Relaxed surfaces of CVMn (P4/mmm)

Miller indices refer to the conventional cell with roughly a = 2.9 Å, c = 4.0 Å. A slab's termination, or an adsorbate's site, needn't be the most stable one. Unless it was free, the lattice is the bulk crystal's, which may come from another functional.

A (110) slab (6 C, 6 Mn and 6 V atoms), relaxed in r2SCAN:
18
Lattice="4.055 0 0 0 4.0479 0 0 0 24.6797" pbc="T T F"
C 0 0 7.106
Mn 2.027 0 7.357
V 0 2.024 7.386
V 0 0 9.346
C 0 2.024 9.289
Mn 2.027 2.024 9.296
C 0 0 11.327
Mn 2.027 0 11.311
V 0 2.024 11.34
V 0 0 13.34
C 0 2.024 13.353
Mn 2.027 2.024 13.368
V 0 2.024 15.334
C 0 0 15.391
Mn 2.027 0 15.384
V 0 0 17.294
Mn 2.027 2.024 17.323
C 0 2.024 17.574
